Relaxed structures: C2/c Pd5B2(201) on R-3m B(10-11)

2 cells of Pd5B2(201) on 4 of B(10-11), with [010] along [1-10-1]; the film is strained by +1.9% and −4.6% in the plane and +2.1% along its normal. The learned potential PET-MAD placed the film on the substrate, for up to three pairs of terminations. DFT then relaxed up to 6 Å on each side of the interface, with the rest of the substrate held and the rest of the film rigid, and the same atoms of each slab alone.

The interface (216 B and 60 Pd atoms), relaxed in r2SCAN+rVV10:
276
Lattice="2.448 4.4025 0 -14.688 8.805 0 0 0 40.32" pbc="T T F"
B -2.446 2.673 6.809
B -4.895 5.48 6.761
B 0.001 5.48 6.761
B -9.79 7.075 6.809
B -4.894 7.075 6.809
B -12.239 9.882 6.761
B -7.343 9.882 6.761
B -12.238 11.478 6.809
B -0.899 1.881 7.198
B 0.896 1.88 7.196
B -8.243 6.283 7.198
B -6.448 6.282 7.196
B -3.347 6.283 7.198
B -1.552 6.282 7.196
B -10.691 10.686 7.198
B -8.896 10.685 7.196
B -3.322 3.313 8.122
B -1.572 3.313 8.123
B 1.574 3.313 8.122
B -5.786 4.809 8.056
B -4.008 4.809 8.057
B -0.89 4.809 8.056
B 0.888 4.809 8.057
B -10.666 7.715 8.122
B -8.916 7.716 8.123
B -5.77 7.715 8.122
B -4.02 7.715 8.123
B -13.13 9.212 8.056
B -11.352 9.211 8.057
B -8.234 9.212 8.056
B -6.456 9.211 8.057
B -11.364 12.118 8.123
B -1.005 1.838 8.988
B 1.007 1.838 8.988
B -8.349 6.241 8.988
B -6.337 6.24 8.988
B -3.453 6.241 8.988
B -1.441 6.24 8.988
B -10.797 10.643 8.988
B -8.785 10.643 8.988
B -4.896 5.313 9.472
B 0 5.313 9.472
B -12.24 9.715 9.472
B -7.344 9.715 9.472
B -2.448 2.693 9.559
B -9.792 7.095 9.559
B -4.896 7.095 9.559
B -12.24 11.498 9.559
B 0.001 2.365 10.595
B -7.343 6.767 10.595
B -2.447 6.767 10.595
B -9.791 11.17 10.595
B -4.896 4.169 10.688
B 0 4.169 10.688
B -12.24 8.572 10.688
B -7.344 8.572 10.688
B -3.453 3.222 11.171
B -1.443 3.222 11.171
B 1.443 3.222 11.171
B -10.797 7.624 11.171
B -8.787 7.624 11.171
B -5.901 7.624 11.171
B -3.891 7.624 11.171
B -11.235 12.027 11.171
B -0.871 1.752 12.018
B 0.871 1.753 12.018
B -8.215 6.155 12.018
B -6.473 6.155 12.018
B -3.319 6.155 12.018
B -1.577 6.155 12.018
B -10.663 10.557 12.018
B -8.921 10.557 12.018
B -5.767 4.649 12.098
B -4.025 4.649 12.098
B -0.871 4.649 12.098
B 0.871 4.649 12.098
B -13.111 9.052 12.098
B -11.369 9.052 12.098
B -8.215 9.052 12.098
B -6.473 9.052 12.098
B -3.453 3.18 12.945
B -1.443 3.18 12.945
B 1.443 3.18 12.945
B -10.797 7.583 12.945
B -8.787 7.583 12.945
B -5.901 7.583 12.945
B -3.891 7.583 12.945
B -11.235 11.985 12.945
B 0 2.237 13.447
B -7.344 6.639 13.447
B -2.448 6.639 13.447
B -9.792 11.042 13.447
B -4.896 4.024 13.538
B 0 4.024 13.538
B -12.24 8.427 13.538
B -7.344 8.427 13.538
B -2.448 3.739 14.593
B -9.792 8.141 14.593
B -4.896 8.141 14.593
B -12.24 12.544 14.593
B 0 1.123 14.685
B -7.344 5.526 14.685
B -2.448 5.526 14.685
B -9.792 9.928 14.685
B -5.901 4.583 15.187
B -3.891 4.583 15.187
B -1.005 4.583 15.187
B 1.005 4.583 15.187
B -13.245 8.985 15.187
B -11.235 8.985 15.187
B -8.349 8.985 15.187
B -6.339 8.985 15.187
B -3.319 3.114 16.034
B -1.577 3.114 16.034
B 1.577 3.114 16.034
B -10.663 7.516 16.034
B -8.921 7.516 16.034
B -5.767 7.516 16.034
B -4.025 7.516 16.034
B -11.369 11.919 16.034
B -0.871 1.608 16.114
B 0.871 1.608 16.114
B -8.215 6.01 16.114
B -6.473 6.01 16.114
B -3.319 6.01 16.114
B -1.577 6.01 16.114
B -10.663 10.413 16.114
B -8.921 10.413 16.114
B -5.901 4.541 16.96
B -3.891 4.541 16.96
B -1.005 4.541 16.96
B 1.005 4.541 16.96
B -13.245 8.944 16.96
B -11.235 8.944 16.96
B -8.349 8.944 16.96
B -6.339 8.944 16.96
B -9.789 8.017 17.441
B -2.45 3.595 17.456
B -7.341 5.385 17.546
B -4.894 8.003 17.453
B -12.241 12.395 17.475
B 0.001 0.979 17.563
B -2.448 5.38 17.556
B -9.791 9.793 17.557
B -4.913 5.096 18.601
B 0.003 5.084 18.608
B -9.772 6.898 18.647
B -7.318 9.515 18.563
B -2.458 2.472 18.688
B -4.888 6.885 18.687
B -12.239 9.495 18.663
B -12.241 11.293 18.744
B -8.324 5.964 19.133
B -8.774 10.362 19.136
B -1.009 1.526 19.19
B -3.468 5.929 19.177
B -1.449 5.918 19.188
B -6.33 5.951 19.189
B -13.671 10.326 19.24
B -10.803 10.346 19.271
B -4.059 4.478 20.038
B -8.871 7.41 20.035
B -8.159 8.899 19.988
B -6.436 8.902 20
B -3.346 2.969 20.104
B -1.579 2.961 20.099
B -5.774 4.487 20.077
B -0.864 4.466 20.052
B 0.866 4.461 20.068
B -10.628 7.402 20.052
B -5.766 7.392 20.097
B -4.02 7.39 20.118
B -13.114 8.861 20.111
B -11.377 8.875 20.099
B 1.562 2.949 20.191
B -11.381 11.76 20.194
B -8.258 5.948 20.906
B -3.467 5.931 20.925
B -8.71 10.332 20.857
B -0.928 1.508 20.969
B -6.4 5.937 20.967
B -1.474 5.895 20.967
B -13.782 10.277 21.02
B -10.813 10.309 21.062
B -9.721 6.817 21.427
B -7.272 9.492 21.376
B -2.491 2.367 21.505
B 0.014 5.05 21.462
B -4.923 5.081 21.496
B -4.923 6.796 21.511
B -12.255 9.352 21.591
B -12.272 11.136 21.641
Pd -2.655 4.588 22.386
Pd -9.435 10.489 22.744
Pd 1.047 4.105 23.065
Pd -7.478 5.953 23.098
B -12.198 8.311 23.058
Pd -1.198 2.428 23.187
Pd -10.007 7.959 23.194
Pd -7.348 8.71 23.268
Pd -4.955 7.444 23.502
Pd -13.585 9.916 23.46
Pd -1.47 6.649 23.738
Pd -5.125 4.67 23.777
B -3.457 5.907 23.785
Pd -11.463 11.557 23.816
B -0.666 4.216 24.087
B -9.266 6.186 24.099
Pd -2.441 4.268 25.103
Pd -11.765 8.973 25.229
Pd -8.567 10.717 25.221
Pd -8.514 7.672 25.527
Pd 0.096 2.684 25.587
B -6.443 4.428 25.62
Pd 0.18 5.495 25.55
Pd -6.046 9.258 25.614
B -12.561 10.968 25.586
Pd -3.398 6.821 25.675
B -3.613 2.665 25.903
Pd -6.106 6.421 25.955
B -9.768 9.227 26.03
Pd -12.128 13.037 26.01
Pd -10.67 10.908 26.933
Pd -4.482 4.369 26.954
B -0.701 1.328 27.342
B -6.826 7.913 27.366
Pd -10.503 7.951 27.534
Pd -1.992 2.954 27.574
Pd -1.811 5.78 27.553
Pd -4.687 8.224 27.641
Pd -8.171 9.469 27.634
Pd -13.225 10.388 27.605
B -3.82 6.179 27.845
B -12.465 8.321 27.854
Pd 0.444 4.209 28.111
Pd -8.163 6.416 28.109
Pd -5.631 5.977 28.946
Pd -11.751 12.581 28.946
B -1.264 3.982 29.415
B -9.832 6.183 29.415
Pd -3.324 4.422 29.531
Pd -9.444 11.026 29.531
Pd -0.435 1.94 29.597
Pd -3.218 7.259 29.629
Pd -6.554 8.543 29.597
Pd -11.786 9.461 29.629
B -6.911 4.533 29.866
B -13.031 11.137 29.866
Pd -0.818 5.946 30.066
Pd -9.386 8.147 30.066
Pd 0.878 4.045 31
Pd -7.69 6.246 31
B -4.017 3.261 31.217
B -10.137 9.865 31.217
Pd -5.203 4.982 31.42
Pd -11.323 11.586 31.42
Pd -1.833 3.337 31.483
Pd -7.953 9.941 31.483
Pd -4.942 7.815 31.772
Pd -13.51 10.017 31.772
B -0.853 1.336 32.158
B -6.973 7.94 32.158
Pd -2.595 6.163 32.279
Pd -11.163 8.364 32.279
B -4.479 6.047 33.039
B -13.047 8.248 33.039
B -1.668 4.368 33.294
Pd -0.155 5.733 33.332
B -10.236 6.569 33.294
Pd -8.723 7.934 33.332
Pd -3.701 4.005 33.435
Pd -9.821 10.609 33.435
Pd -0.286 2.858 33.602
Pd 2.171 4.186 33.55
Pd -6.397 6.388 33.55
Pd -6.407 9.462 33.602

The strained slab of C2/c Pd5B2(201) alone (24 B and 60 Pd atoms), relaxed in r2SCAN+rVV10:
84
Lattice="2.448 4.4025 0 -14.688 8.805 0 0 0 25.6" pbc="T T F"
Pd -2.629 4.511 7.229
Pd -11.196 6.712 7.229
Pd -1.118 2.372 8.024
Pd -7.238 8.975 8.024
Pd 1.252 3.881 8.331
Pd -7.316 6.081 8.332
B -3.415 6.095 8.308
Pd -4.884 7.562 8.298
B -11.983 8.297 8.307
Pd -13.452 9.764 8.297
B -0.767 4.377 8.428
B -9.335 6.577 8.429
Pd -1.365 6.567 8.455
Pd -9.933 8.769 8.455
Pd -4.872 4.672 8.852
Pd -10.991 11.277 8.851
B -6.715 4.526 9.815
B -12.835 11.131 9.813
Pd -2.315 4.217 9.917
Pd -8.435 10.821 9.918
Pd 0.173 5.431 10.341
Pd -8.396 7.632 10.341
Pd -3.367 6.858 10.355
Pd -11.936 9.06 10.354
Pd -0.036 2.608 10.495
Pd -6.156 9.211 10.495
B -3.58 2.641 10.634
B -9.701 9.244 10.633
Pd -6.026 6.268 10.932
Pd -12.145 12.871 10.932
Pd -4.38 4.252 11.82
Pd -10.501 10.856 11.82
B -0.649 1.298 12.143
B -6.768 7.902 12.144
Pd -1.839 5.769 12.298
Pd -10.407 7.97 12.298
Pd -2 2.889 12.422
Pd -4.615 8.235 12.425
Pd -8.121 9.493 12.423
Pd -13.184 10.436 12.425
B -3.847 6.209 12.501
B -12.416 8.41 12.499
Pd 0.448 4.215 12.911
Pd -8.121 6.416 12.91
Pd -5.584 5.966 13.736
Pd -11.704 12.569 13.736
B -1.217 3.97 14.204
B -9.785 6.171 14.204
Pd -3.277 4.41 14.32
Pd -9.397 11.014 14.32
Pd -0.388 1.928 14.386
Pd -3.171 7.248 14.419
Pd -6.508 8.532 14.386
Pd -11.739 9.449 14.419
B -6.864 4.522 14.655
B -12.984 11.126 14.655
Pd -0.771 5.934 14.855
Pd -9.339 8.136 14.855
Pd 0.925 4.034 15.789
Pd -7.643 6.235 15.789
B -3.971 3.25 16.006
B -10.091 9.853 16.006
Pd -5.156 4.971 16.21
Pd -11.276 11.575 16.21
Pd -1.787 3.325 16.272
Pd -7.907 9.929 16.272
Pd -4.896 7.804 16.561
Pd -13.463 10.005 16.561
B -0.806 1.324 16.947
B -6.926 7.928 16.947
Pd -2.548 6.152 17.069
Pd -11.117 8.353 17.069
B -4.433 6.035 17.828
B -13.001 8.236 17.828
B -1.622 4.356 18.083
Pd -0.109 5.721 18.122
B -10.19 6.558 18.083
Pd -8.677 7.923 18.122
Pd -3.655 3.994 18.224
Pd -9.774 10.597 18.224
Pd 2.218 4.175 18.339
Pd -6.35 6.376 18.339
Pd -0.24 2.846 18.391
Pd -6.36 9.45 18.391
